Relaxed structures from a DFT study of Sc(N(CH3)2)2 adsorbed on Al/Sc-terminated Al3Sc(111)

They can include metastable forms and reference structures, such as a clean host or a free molecule. Learned potentials proposed many of the starting structures, and made any amorphous part.

A slab (Al48C4H12N2Sc17), relaxed in rev-vdW-DF2 with the first 32 atoms held:
83
Lattice="11.5808 0 0 -5.7904 10.0292 0 0 0 27.5" pbc="T T F"
Sc 0 0 6
Al 2.895 0 6
Sc 5.79 0 6
Al 8.686 0 6
Al -1.448 2.507 6
Al 1.448 2.507 6
Al 4.343 2.507 6
Al 7.238 2.507 6
Sc -2.895 5.015 6
Al 0 5.015 6
Sc 2.895 5.015 6
Al 5.79 5.015 6
Al -4.343 7.522 6
Al -1.448 7.522 6
Al 1.448 7.522 6
Al 4.343 7.522 6
Al 1.448 0.836 8.364
Al 4.343 0.836 8.364
Al 7.238 0.836 8.364
Al 10.133 0.836 8.364
Sc 0 3.343 8.364
Al 2.895 3.343 8.364
Sc 5.79 3.343 8.364
Al 8.686 3.343 8.364
Al -1.448 5.85 8.364
Al 1.448 5.85 8.364
Al 4.343 5.85 8.364
Al 7.238 5.85 8.364
Sc -2.895 8.358 8.364
Al 0 8.358 8.364
Sc 2.895 8.358 8.364
Al 5.79 8.358 8.364
Sc 2.894 1.675 10.688
Sc 8.682 1.682 10.685
Sc 0.009 6.68 10.681
Sc 5.771 6.683 10.686
Al -0.013 1.679 10.816
Al 5.799 1.672 10.817
Al -1.418 4.16 10.761
Al 1.421 4.181 10.768
Al 4.361 4.182 10.766
Al 7.196 4.159 10.765
Al -2.898 6.738 10.764
Al 2.888 6.747 10.803
Al -4.391 9.187 10.756
Al -1.405 9.184 10.759
Al 1.454 9.204 10.866
Al 4.322 9.204 10.869
Al -2.901 9.815 12.879
Sc 8.683 5.008 13.039
Al 1.391 2.635 13.105
Al 4.384 2.642 13.101
Sc 2.891 5.051 13.103
Al -1.463 2.543 13.198
Al 7.254 2.532 13.202
Al -0.018 5.031 13.231
Al -1.443 7.454 13.176
Al 7.241 7.466 13.164
Al 8.675 0.021 13.298
Al 5.79 5.032 13.251
Al 1.441 7.569 13.269
Al 4.331 7.562 13.26
Sc 0.131 0.071 13.467
Sc 5.65 0.067 13.491
Sc 2.848 1.192 15.172
N 0.889 0.327 15.63
N 4.857 0.385 15.586
H 5.75 2.294 15.846
H -4.728 8.263 15.903
H -1.684 8.451 15.87
H 1.009 2.433 15.991
C 0.532 1.511 16.417
C 5.177 1.543 16.405
H -0.548 1.753 16.395
C -5.13 9.144 16.428
C -1.45 9.355 16.45
H 5.374 8.962 16.606
H 4.243 2.077 16.795
H -2.395 9.663 16.987
H 5.721 1.271 17.328
H -0.743 9.094 17.259
H -4.639 9.207 17.423
H 0.835 1.413 17.48

A slab (Al48C4H12N2Sc17), relaxed in rev-vdW-DF2 with the first 32 atoms held:
83
Lattice="11.5808 0 0 -5.7904 10.0292 0 0 0 27.5" pbc="T T F"
Sc 0 0 6
Al 2.895 0 6
Sc 5.79 0 6
Al 8.686 0 6
Al -1.448 2.507 6
Al 1.448 2.507 6
Al 4.343 2.507 6
Al 7.238 2.507 6
Sc -2.895 5.015 6
Al 0 5.015 6
Sc 2.895 5.015 6
Al 5.79 5.015 6
Al -4.343 7.522 6
Al -1.448 7.522 6
Al 1.448 7.522 6
Al 4.343 7.522 6
Al 1.448 0.836 8.364
Al 4.343 0.836 8.364
Al 7.238 0.836 8.364
Al 10.133 0.836 8.364
Sc 0 3.343 8.364
Al 2.895 3.343 8.364
Sc 5.79 3.343 8.364
Al 8.686 3.343 8.364
Al -1.448 5.85 8.364
Al 1.448 5.85 8.364
Al 4.343 5.85 8.364
Al 7.238 5.85 8.364
Sc -2.895 8.358 8.364
Al 0 8.358 8.364
Sc 2.895 8.358 8.364
Al 5.79 8.358 8.364
Sc 0.026 6.672 10.627
Sc 2.882 1.684 10.704
Sc 8.68 1.673 10.707
Sc 5.774 6.689 10.705
Al -0.022 1.72 10.776
Al -1.464 4.173 10.813
Al 1.416 4.154 10.762
Al 4.383 4.155 10.78
Al -2.909 6.671 10.758
Al 2.901 6.726 10.763
Al -4.328 9.184 10.763
Al -1.442 9.213 10.762
Al 1.445 9.21 10.816
Al 4.29 9.187 10.776
Al 5.798 1.683 10.864
Al 7.231 4.165 10.864
Al -1.358 7.466 12.874
Al 2.81 0.019 13.106
Sc 11.54 0.022 13.079
Al 0.043 4.992 13.132
Sc 2.895 5.013 13.056
Al 1.494 7.499 13.129
Al 7.171 7.571 13.111
Al 4.345 2.539 13.207
Al -1.466 2.551 13.248
Al 5.763 4.995 13.214
Al 4.309 7.544 13.248
Al 1.41 2.527 13.255
Al 7.229 2.514 13.333
Al 2.845 10.02 13.266
Sc -2.888 5.152 13.489
Sc -0.113 9.949 13.505
Sc -2.45 8.045 15.249
N -0.746 9.393 15.613
N -2.696 5.919 15.668
H 3.842 1.088 15.894
H -0.808 4.989 15.893
H 0.606 7.778 15.856
H 7.121 7.065 16.059
C 4.222 0.221 16.45
C -1.76 5.089 16.437
H 6.936 5.368 16.428
C 7.683 6.183 16.465
C -0.055 8.421 16.455
H -2.155 4.07 16.609
H -2.488 9.71 16.867
H -0.772 7.741 17.006
H 0.537 8.904 17.254
H 4.749 0.563 17.359
H -1.543 5.529 17.435
H -3.659 6.373 17.533

A slab (Al48C4H12N2Sc17), relaxed in rev-vdW-DF2 with the first 32 atoms held:
83
Lattice="11.5808 0 0 -5.7904 10.0292 0 0 0 27.5" pbc="T T F"
Sc 0 0 6
Al 2.895 0 6
Sc 5.79 0 6
Al 8.686 0 6
Al -1.448 2.507 6
Al 1.448 2.507 6
Al 4.343 2.507 6
Al 7.238 2.507 6
Sc -2.895 5.015 6
Al 0 5.015 6
Sc 2.895 5.015 6
Al 5.79 5.015 6
Al -4.343 7.522 6
Al -1.448 7.522 6
Al 1.448 7.522 6
Al 4.343 7.522 6
Al 1.448 0.836 8.364
Al 4.343 0.836 8.364
Al 7.238 0.836 8.364
Al 10.133 0.836 8.364
Sc 0 3.343 8.364
Al 2.895 3.343 8.364
Sc 5.79 3.343 8.364
Al 8.686 3.343 8.364
Al -1.448 5.85 8.364
Al 1.448 5.85 8.364
Al 4.343 5.85 8.364
Al 7.238 5.85 8.364
Sc -2.895 8.358 8.364
Al 0 8.358 8.364
Sc 2.895 8.358 8.364
Al 5.79 8.358 8.364
Sc 2.891 1.677 10.728
Sc 8.693 1.656 10.679
Sc -0.003 6.693 10.707
Sc 5.78 6.702 10.686
Al 0.002 1.711 10.771
Al 5.784 1.699 10.76
Al -1.45 4.187 10.816
Al 1.404 4.168 10.786
Al 4.359 4.163 10.764
Al 7.242 4.18 10.78
Al -2.893 6.691 10.825
Al 2.882 6.721 10.768
Al -4.315 9.184 10.765
Al -1.485 9.172 10.789
Al 1.46 9.174 10.763
Al 4.309 9.174 10.768
Sc 0 0.004 13.058
Sc 5.79 0.006 13.089
Al 7.29 2.424 13.054
Sc 2.888 5.016 13.084
Al 5.722 5.072 13.053
Al -1.406 2.49 13.162
Al 4.343 2.517 13.24
Al -0.011 5.002 13.229
Al 4.319 7.546 13.242
Al -4.336 7.584 13.158
Al 2.895 9.99 13.22
Al 1.426 2.522 13.268
Al -1.456 7.529 13.27
Al 1.453 7.542 13.25
Al -2.896 10.012 13.254
Sc 8.611 4.98 13.417
Sc 6.34 3.575 15.443
N 8.139 4.742 15.644
H -1.776 3.464 15.922
H 6.367 5.892 15.993
H -3.739 6.798 16.243
C -2.266 4.316 16.418
C 7.414 5.787 16.38
H -1.518 5.126 16.508
H 3.798 2.4 16.804
N 5.902 2.263 16.877
H 4.418 0.747 17.044
H 7.954 1.792 17.063
H 6.861 0.4 17.246
C 4.59 1.814 17.3
H 9.034 4.006 17.445
C 6.973 1.482 17.466
H 7.37 5.575 17.467
H 4.453 1.918 18.395
H 7.016 1.594 18.569

A slab (Al48C4H12N2Sc17), relaxed in rev-vdW-DF2 with the first 32 atoms held:
83
Lattice="11.5808 0 0 -5.7904 10.0292 0 0 0 27.5" pbc="T T F"
Sc 0 0 6
Al 2.895 0 6
Sc 5.79 0 6
Al 8.686 0 6
Al -1.448 2.507 6
Al 1.448 2.507 6
Al 4.343 2.507 6
Al 7.238 2.507 6
Sc -2.895 5.015 6
Al 0 5.015 6
Sc 2.895 5.015 6
Al 5.79 5.015 6
Al -4.343 7.522 6
Al -1.448 7.522 6
Al 1.448 7.522 6
Al 4.343 7.522 6
Al 1.448 0.836 8.364
Al 4.343 0.836 8.364
Al 7.238 0.836 8.364
Al 10.133 0.836 8.364
Sc 0 3.343 8.364
Al 2.895 3.343 8.364
Sc 5.79 3.343 8.364
Al 8.686 3.343 8.364
Al -1.448 5.85 8.364
Al 1.448 5.85 8.364
Al 4.343 5.85 8.364
Al 7.238 5.85 8.364
Sc -2.895 8.358 8.364
Al 0 8.358 8.364
Sc 2.895 8.358 8.364
Al 5.79 8.358 8.364
Sc 2.886 1.671 10.727
Sc 8.677 1.671 10.706
Sc 0.017 6.687 10.679
Sc 5.775 6.687 10.692
Al -0.013 1.713 10.783
Al 5.789 1.712 10.79
Al -1.456 4.177 10.812
Al 1.412 4.157 10.77
Al 4.364 4.159 10.763
Al 7.233 4.173 10.821
Al -2.894 6.683 10.776
Al 2.896 6.725 10.767
Al -4.318 9.185 10.769
Al -1.473 9.186 10.759
Al 1.469 9.192 10.764
Al 4.306 9.185 10.769
Sc 11.572 0.007 13.082
Sc 2.89 5.013 13.057
Al -1.354 7.51 13.052
Al 7.17 7.558 13.07
Sc -0.009 10.025 13.101
Al -1.442 2.522 13.216
Al 4.353 2.516 13.242
Al 0.031 4.99 13.173
Al 5.739 4.975 13.156
Al 1.482 7.54 13.213
Al 4.313 7.531 13.247
Al -2.909 10.016 13.249
Al 1.421 2.519 13.264
Al 7.222 2.508 13.265
Al 2.878 10.013 13.25
Sc -2.909 5.089 13.396
Sc -2.75 7.686 15.463
H 5.024 0.32 15.652
N -2.975 5.558 15.659
H -1.081 4.65 15.933
H 6.734 6.541 15.995
H 6.655 4.803 16.204
H 9.123 3.603 16.365
C -2.084 4.644 16.386
C 7.325 5.668 16.37
H 0.512 9.38 16.48
C -0.537 9.738 16.547
N -1.479 8.649 16.663
H 5.198 0.401 17.413
H -1.98 4.935 17.451
H 7.466 5.778 17.466
C -1.283 7.904 17.895
H -2.006 7.068 17.976
H -0.268 7.459 17.967
H -1.435 8.539 18.792

A slab (Al48C4H12N2Sc17), relaxed in rev-vdW-DF2 with the first 32 atoms held:
83
Lattice="11.5808 0 0 -5.7904 10.0292 0 0 0 27.5" pbc="T T F"
Sc 0 0 6
Al 2.895 0 6
Sc 5.79 0 6
Al 8.686 0 6
Al -1.448 2.507 6
Al 1.448 2.507 6
Al 4.343 2.507 6
Al 7.238 2.507 6
Sc -2.895 5.015 6
Al 0 5.015 6
Sc 2.895 5.015 6
Al 5.79 5.015 6
Al -4.343 7.522 6
Al -1.448 7.522 6
Al 1.448 7.522 6
Al 4.343 7.522 6
Al 1.448 0.836 8.364
Al 4.343 0.836 8.364
Al 7.238 0.836 8.364
Al 10.133 0.836 8.364
Sc 0 3.343 8.364
Al 2.895 3.343 8.364
Sc 5.79 3.343 8.364
Al 8.686 3.343 8.364
Al -1.448 5.85 8.364
Al 1.448 5.85 8.364
Al 4.343 5.85 8.364
Al 7.238 5.85 8.364
Sc -2.895 8.358 8.364
Al 0 8.358 8.364
Sc 2.895 8.358 8.364
Al 5.79 8.358 8.364
Sc 2.882 1.66 10.686
Sc 8.677 1.674 10.73
Sc -0.008 6.687 10.709
Sc 5.796 6.704 10.68
Al -0.01 1.712 10.77
Al 5.789 1.704 10.765
Al -1.418 4.167 10.786
Al 1.438 4.183 10.829
Al 4.333 4.186 10.777
Al 7.215 4.166 10.758
Al -2.888 6.714 10.765
Al 2.887 6.692 10.823
Al -4.316 9.18 10.761
Al -1.473 9.172 10.764
Al 1.471 9.171 10.778
Al 4.303 9.182 10.769
Al 5.824 5.088 13.038
Sc 11.576 0.003 13.054
Al 4.32 2.435 13.055
Sc 8.677 5.014 13.091
Sc 0 10.025 13.077
Al 1.397 2.484 13.173
Al 7.235 2.507 13.25
Al 1.458 7.535 13.234
Al -4.322 7.555 13.223
Al 4.348 7.575 13.172
Al -2.909 9.995 13.234
Al -1.433 2.527 13.256
Al -0.011 4.997 13.263
Al -1.46 7.523 13.26
Al 2.887 9.997 13.252
Sc 2.96 4.971 13.423
Sc 5.334 3.74 15.446
N 3.408 4.684 15.631
H 3.751 6.756 15.911
H 3.332 2.579 16.003
H 1.804 3.383 16.269
C 2.893 3.537 16.387
C 3.263 5.914 16.426
H 2.2 6.184 16.572
H 6.979 2.257 16.801
N 6.555 4.331 16.893
H 8.403 3.272 17.096
H 6.421 6.418 17.064
H 8.074 5.772 17.235
C 7.321 3.179 17.326
H 3.727 5.804 17.426
H 3.115 3.62 17.469
C 7.006 5.577 17.466
H 7.214 2.982 18.412
H 6.904 5.584 18.571
